Relaxed structures: Al0.8125Ga0.1875As0.75Sb0.25/GaAs on GaAs(001)

Each layer is strained to the substrate's lattice, and an alloy is one quasirandom cell.

A superlattice of the two layers (Al19As41Ga29Sb7), relaxed in r2SCAN:
96
Lattice="7.9917 0 0 0 7.9917 0 0 0 34.6802" pbc="T T T"
Al 7.991 3.971 0.576
Ga 3.995 4 0.652
Al 0.014 0.031 0.762
Ga 3.985 0.003 0.805
As 1.974 0.034 2.241
As 6.02 0.037 2.189
Sb 1.971 3.972 2.241
Sb 6.018 3.973 2.239
Al 1.885 6.1 3.722
Al 6.096 6.13 3.684
Al 1.998 1.901 3.826
Al 5.993 1.872 3.789
As 4.015 1.926 5.235
As 7.972 1.948 5.232
Sb 4.009 6.022 5.212
As 7.967 6.049 5.236
Al 7.898 3.994 6.596
Al 7.983 0.007 6.722
Al 4.107 3.881 6.68
Ga 3.996 0.055 6.801
As 1.975 0.017 8.167
As 6.009 0.012 8.171
Sb 1.987 3.989 8.171
As 6.022 3.982 8.178
Al 6.001 1.976 9.605
Al 5.991 6.016 9.59
Al 1.989 1.888 9.697
Al 1.999 6.113 9.68
As 7.965 1.93 11.047
As 4.018 1.946 11.062
As 4.018 6.053 11.06
As 7.966 6.06 11.055
Al -0.001 3.981 12.333
Ga 3.996 4.002 12.394
Ga 4.026 0.002 12.586
Al 7.967 0.019 12.564
As 1.982 0.03 13.982
As 6.015 0.029 14.032
Sb 1.976 3.975 13.988
Sb 6.015 3.975 13.993
Al 1.896 6.104 15.469
Al 6.097 6.091 15.49
Al 2.004 1.896 15.566
Al 5.988 1.908 15.586
As 0.005 1.962 16.986
As 3.99 1.95 17.007
As 0.006 6.029 17
Sb 3.991 6.019 16.992
Ga 0.003 3.987 18.387
Ga 0.001 0.008 18.456
Ga 3.994 0.071 18.546
Ga 3.991 3.903 18.469
As 6.013 3.975 19.846
As 1.976 0.018 19.901
As 6.015 0.018 19.898
As 1.978 3.974 19.854
Ga 1.972 2.007 21.307
Ga 6.018 2.008 21.303
Ga 1.996 5.984 21.268
Ga 5.995 5.983 21.265
As 3.996 2.004 22.686
As 7.99 2.005 22.731
As 3.996 5.988 22.678
As 7.991 5.987 22.685
Ga 3.996 -0.001 24.094
Ga -0.001 4.006 24.115
Ga 3.996 3.997 24.1
Ga 0 7.982 24.108
As 2.001 4 25.513
As 5.991 4 25.513
As 2.001 7.989 25.515
As 5.991 7.989 25.515
Ga 1.998 2.003 26.922
Ga 5.993 2.002 26.921
Ga 1.999 5.991 26.926
Ga 5.992 5.991 26.925
As 3.996 2.009 28.331
As 7.991 2.008 28.333
As -0.001 5.986 28.333
As 3.996 5.985 28.329
Ga -0.001 0.001 29.724
Ga 3.996 7.989 29.714
Ga 3.998 4 29.757
Ga 7.991 3.998 29.764
As 2.004 7.99 31.119
As 5.987 7.989 31.121
As 2.004 4.002 31.173
As 5.988 4.002 31.181
Ga 2.013 1.974 32.545
Ga 5.979 1.97 32.551
Ga 2.001 6.023 32.562
Ga 5.991 6.026 32.571
As 0.004 1.95 33.927
As 3.992 1.964 33.987
As 0.005 6.043 33.98
As 3.992 6.035 33.992
